Relaxed structures: In0.625Ga0.375As/AlAs0.6875Sb0.3125 on In0.375Al0.625As(001)

Each layer is strained to the substrate's lattice, and an alloy is one quasirandom cell.

A superlattice of the two layers (Al24As42Ga7In17Sb6), relaxed in r2SCAN:
96
Lattice="8.235 0 0 0 8.235 0 0 0 35.5287" pbc="T T T"
Ga 4.087 4.126 0.674
In 0.009 8.231 0.69
In 4.109 8.218 0.668
In 0.04 4.116 0.75
As 6.055 4.122 2.133
As 2.192 4.122 2.22
As 2.065 8.229 2.291
As 6.17 8.23 2.251
In 2.11 2.083 3.849
In 6.13 2.098 3.777
In 6.134 6.135 3.786
In 2.107 6.151 3.859
As 8.206 2.164 5.348
As 8.206 6.071 5.358
As 4.155 2.053 5.48
As 4.155 6.181 5.483
In 8.186 0.002 6.83
Ga 4.153 4.116 6.838
Ga 8.19 4.115 6.818
Ga 4.165 0 6.857
As 2.051 4.116 8.115
As 2.161 0 8.226
As 6.171 4.116 8.291
As 6.072 0 8.403
In 2.094 2.097 9.749
Ga 6.134 2.092 9.745
In 2.093 6.137 9.748
Ga 6.135 6.141 9.744
As 8.131 2.053 11.152
As 8.131 6.182 11.153
As 4.218 2.164 11.283
As 4.218 6.07 11.28
In 8.182 4.117 12.732
In 8.188 0.001 12.755
Ga 4.179 4.118 12.767
In 4.157 8.234 12.765
As 2.15 4.117 14.149
As 2.052 0 14.3
As 6.091 4.118 14.296
As 6.177 0 14.396
In 2.078 2.116 15.824
In 2.075 6.118 15.823
In 6.161 2.087 15.933
In 6.163 6.148 15.933
As 0.04 2.107 17.474
As 4.078 2.092 17.505
As 0.041 6.134 17.471
As 4.078 6.144 17.5
Al 0.103 0 18.76
Al 4.013 8.234 18.789
Al 0.017 4.124 18.904
Al 4.101 4.121 18.909
As 2.053 8.232 20.25
As 2.06 4.124 20.307
As 6.175 4.125 20.288
Sb 6.181 8.231 20.258
Al 2.057 2.04 21.648
Al 6.176 2.151 21.75
Al 2.066 6.199 21.668
Al 6.169 6.087 21.772
As 0.033 2.054 23.068
As 4.083 2.054 23.074
As 0.034 6.185 23.081
As 4.083 6.185 23.124
Al 0.105 4.116 24.415
Al 0.009 0.006 24.475
Al 4.11 0.029 24.512
Al 4.006 4.094 24.455
As 2.04 0.024 25.894
As 6.199 0.037 25.885
As 2.034 4.09 25.902
Sb 6.194 4.099 25.92
Al 2.048 6.167 27.227
Al 1.967 2.064 27.329
Al 6.184 6.303 27.344
Al 6.291 1.95 27.445
As 0.051 2.048 28.897
Sb 4.09 2.052 28.879
Sb 0.04 6.187 28.901
Sb 4.076 6.174 28.881
Al 0.13 0.101 30.405
Al 0.008 4.018 30.408
Al 3.974 0 30.469
Al 4.121 4.107 30.5
As 2.041 4.095 31.844
As 6.203 4.089 31.845
Sb 6.176 0.012 31.886
As 2.044 0.018 31.953
Al 2.072 2.097 33.301
Al 2.048 6.134 33.262
Al 6.188 6.051 33.333
Al 6.162 2.169 33.374
As 0.022 6.143 34.646
As 0.021 2.085 34.654
As 4.095 2.167 34.723
As 4.097 6.06 34.673
